Relaxed structures from a DFT study of the aqueous cleavage of the W-O bond of WO2(OH)-OWO2OH (a cluster model of WO3) by HF with H3O⁺; 3 further explicit waters, its parts already together

They can include metastable forms and fragments. Learned potentials proposed many of the starting structures.

The reactants' complex (1 F, 12 H, 11 O and 2 W atoms, charge +1, singlet), relaxed in B3LYP-D4 in a continuum of water:
26
pbc="F F F"
O 0.489 2.78 -1.265
W 1.435 2.707 0.316
O 2.102 4.266 0.634
O 2.742 1.567 0.146
O 0.323 2.17 1.764
W -0.891 0.822 2.266
O -0.031 -0.672 2.425
O -2.052 0.633 0.997
O -1.722 1.18 3.9
F 0.123 0.595 -2.438
O -1.944 -0.384 -1.47
O -1.433 -2.822 -1.056
O 0.853 -2.269 0.357
O 1.944 -0.597 -1.252
H 1.442 -2.972 0.674
H -2.605 1.591 3.949
H -0.58 -2.77 -0.559
H -1.754 -1.402 -1.338
H -2.034 0.009 -0.556
H -1.105 0.034 -1.895
H 1.527 -1.278 -0.604
H -1.236 -3.315 -1.869
H 0.325 1.916 -1.794
H 0.554 -1.774 1.156
H 1.182 -0.146 -1.786
H 2.346 0.13 -0.7

The products' complex (1 F, 12 H, 11 O and 2 W atoms, charge +1, singlet), relaxed in B3LYP-D4 in a continuum of water:
26
pbc="F F F"
O 0.49 1.597 3.515
W 1.292 0.397 2.562
O 1.705 -0.855 3.679
O 0.581 1.58 0.789
O 3.008 1.169 2.278
W -1.179 -1.335 -1.614
O 0.321 0.535 -1.712
O 0.143 -2.102 -0.785
O -2.39 -2.553 -1.713
F -0.542 -1.439 -3.425
O -0.508 -0.646 2.084
O 1.939 -0.859 0.796
O -1.828 -0.282 -0.122
O -2.415 0.223 -2.714
H -0.201 2.136 0.935
H 3.049 2.087 1.96
H 1.213 0.296 -2.021
H -2.167 0.44 -3.629
H -1.037 -0.453 1.244
H -0.482 -1.611 2.197
H 1.279 -1.321 0.214
H 2.59 -0.444 0.207
H 0.488 1.18 -0.113
H -2.771 -0.063 -0.052
H 0.028 1.259 -2.293
H -2.608 1.066 -2.269

An intermediate (1 F, 12 H, 11 O and 2 W atoms, charge +1, singlet), relaxed in B3LYP-D4 in a continuum of water:
26
pbc="F F F"
O -2.774 -0.887 -2.025
W -1.121 -0.426 -1.841
O -1.034 1.199 -2.49
O -0.644 -2.226 -0.574
O -1.21 0.251 0.041
W -0.956 1.559 1.294
O -0.36 2.727 -0.421
O -2.509 2.262 1.397
O -1.029 0.55 2.872
F 0.075 2.99 2.057
O -0.42 -1.494 -3.265
O 1.171 -0.159 -1.463
O 1.223 0.76 1.131
O 1.03 -1.858 1.524
H -0.316 -2.994 -1.07
H 0.504 -1.39 -3.548
H 0.52 3.14 -0.432
H -0.034 -2.107 0.206
H -0.524 2.305 -1.312
H -0.306 -0.041 3.148
H 1.363 0.318 -0.624
H 1.672 -0.989 -1.41
H 1.928 1.226 1.609
H 1.275 -0.208 1.378
H 1.838 -2.391 1.442
H 0.638 -2.117 2.375

An intermediate (1 F, 12 H, 11 O and 2 W atoms, charge +1, singlet), relaxed in B3LYP-D4 in a continuum of water:
26
pbc="F F F"
O -1.89 2.443 1.213
W -2.303 0.827 0.727
O -3.993 0.782 0.372
O -1.864 -0.322 2.177
O -1.363 0.386 -0.794
W 0.165 0.57 -2.028
O 1.3 1.233 -0.885
O -0.343 1.929 -2.954
O 1.338 -0.228 -3.314
F 0.594 -1.505 -1.016
O 2.002 -1.611 0.91
O 0.752 -0.014 2.732
O 0.959 2.181 1.631
O -1.262 -0.885 -3.064
H -2.409 -1.094 2.408
H 1.85 -1.014 -3.062
H 1.224 -1.553 -0.177
H 1.236 -0.647 2.137
H 2.888 -1.255 0.714
H 2.139 -2.534 1.192
H 0.859 0.976 2.273
H -0.214 -0.242 2.649
H 1.165 1.927 0.696
H 0.041 2.522 1.587
H -0.881 -1.609 -3.587
H -1.988 -1.262 -2.539

An intermediate (1 F, 12 H, 11 O and 2 W atoms, charge +1, singlet), relaxed in B3LYP-D4 in a continuum of water:
26
pbc="F F F"
O -2.201 -1.109 -1.202
W -0.619 -0.595 -1.655
O -0.803 1.074 -2.109
O 0.246 -2.545 -0.817
O -0.057 -0.137 0.308
W 1.066 1.263 1.247
O -0.272 2.637 0.014
O 1.68 0.234 2.482
O -0.84 1.447 2.484
F 1.368 2.957 2.064
O -0.506 -1.505 -3.32
O 1.616 -0.331 -2.007
O 2.312 1.289 0.043
O -1.528 -1.192 2.165
H 0.54 -3.188 -1.484
H 0.217 -1.294 -3.935
H 0.084 3.52 -0.178
H 0.975 -2.461 -0.179
H -0.54 2.239 -0.852
H -1.286 0.577 2.614
H 2.049 0.29 -1.374
H -1.511 2.049 2.121
H 2.158 -1.137 -2.015
H -2.398 -1.533 1.901
H -1.127 -1.883 2.718
H -0.623 -0.666 0.964
